Relaxed crystal structures

PbBrCl (F-43m), relaxed in r2SCAN:
{"group": "F-43m", "cell": {"a": 7.197}, "sites": [["Pb", "4a", 0, 0, 0], ["Cl", "4c", 0.25, 0.25, 0.25], ["Br", "4d", 0.75, 0.75, 0.75]]}

PbBrCl (P4/nmm), relaxed in r2SCAN:
{"group": "P4/nmm", "origin": 2, "cell": {"a": 4.627, "c": 7.89}, "sites": [["Pb", "2c", 0.25, 0.25, 0.2333], ["Br", "2c", 0.25, 0.25, 0.6379], ["Cl", "2a", 0.75, 0.25, 0]]}

PbBrCl (Pmn21), relaxed in r2SCAN:
{"group": "Pmn2_1", "cell": {"a": 4.478, "b": 6.96, "c": 6.717}, "sites": [["Pb", "2a", 0, 0.2641, 0], ["Cl", "2a", 0, 0.59, 0.2657], ["Br", "2a", 0, 0.8914, 0.7585]]}

PbBrCl (P21/m), relaxed in r2SCAN:
{"group": "P2_1/m", "cell": {"a": 7.802, "b": 4.618, "c": 5.602, "beta": 109.83}, "sites": [["Pb", "2e", 0.2153, 0.25, 0.3254], ["Cl", "2e", 0.0565, 0.25, 0.7707], ["Br", "2e", 0.5776, 0.25, 0.7911]]}

Pb2BrCl3 (P-4m2), relaxed in r2SCAN:
{"group": "P-4m2", "cell": {"a": 5.024, "c": 7.107}, "sites": [["Pb", "2g", 0, 0.5, 0.2566], ["Br", "1a", 0, 0, 0], ["Cl", "1b", 0.5, 0.5, 0], ["Cl", "1c", 0.5, 0.5, 0.5], ["Cl", "1d", 0, 0, 0.5]]}

Pb2BrCl3 (R3m), relaxed in r2SCAN:
{"group": "R3m", "cell": {"a": 4.974, "c": 25.213}, "sites": [["Pb", "3a", 0, 0, 0], ["Pb", "3a", 0, 0, 0.5074], ["Br", "3a", 0, 0, 0.1253], ["Cl", "3a", 0, 0, 0.3716], ["Cl", "3a", 0, 0, 0.6238], ["Cl", "3a", 0, 0, 0.8793]]}

PbBrCl (R-3m), relaxed in r2SCAN:
{"group": "R-3m", "cell": {"a": 5.057, "c": 25.366}, "sites": [["Pb", "6c", 0, 0, 0.2443], ["Cl", "6c", 0, 0, 0.1287], ["Br", "6c", 0, 0, 0.3779]]}

PbBrCl (Pmn21), relaxed in r2SCAN:
{"group": "Pmn2_1", "cell": {"a": 4.653, "b": 7.421, "c": 5.537}, "sites": [["Pb", "2a", 0, 0.2838, 0], ["Cl", "2a", 0, 0.4516, 0.4688], ["Br", "2a", 0, 0.9145, 0.7152]]}

Pb2Cl3F (P-4m2), relaxed in r2SCAN:
{"group": "P-4m2", "cell": {"a": 4.282, "c": 7.648}, "sites": [["Pb", "2g", 0, 0.5, 0.2305], ["Cl", "2g", 0, 0.5, 0.6424], ["F", "1a", 0, 0, 0], ["Cl", "1b", 0.5, 0.5, 0]]}

PbCl2 (P4/nmm), relaxed in r2SCAN:
{"group": "P4/nmm", "origin": 2, "cell": {"a": 4.585, "c": 7.567}, "sites": [["Pb", "2c", 0.25, 0.25, 0.243], ["Cl", "2c", 0.25, 0.25, 0.6365], ["Cl", "2a", 0.75, 0.25, 0]]}

CsPbCl2F (P4/mmm), relaxed in r2SCAN:
{"group": "P4/mmm", "cell": {"a": 5.781, "c": 4.745}, "sites": [["Cs", "1d", 0.5, 0.5, 0.5], ["Pb", "1a", 0, 0, 0], ["Cl", "2f", 0, 0.5, 0], ["F", "1b", 0, 0, 0.5]]}
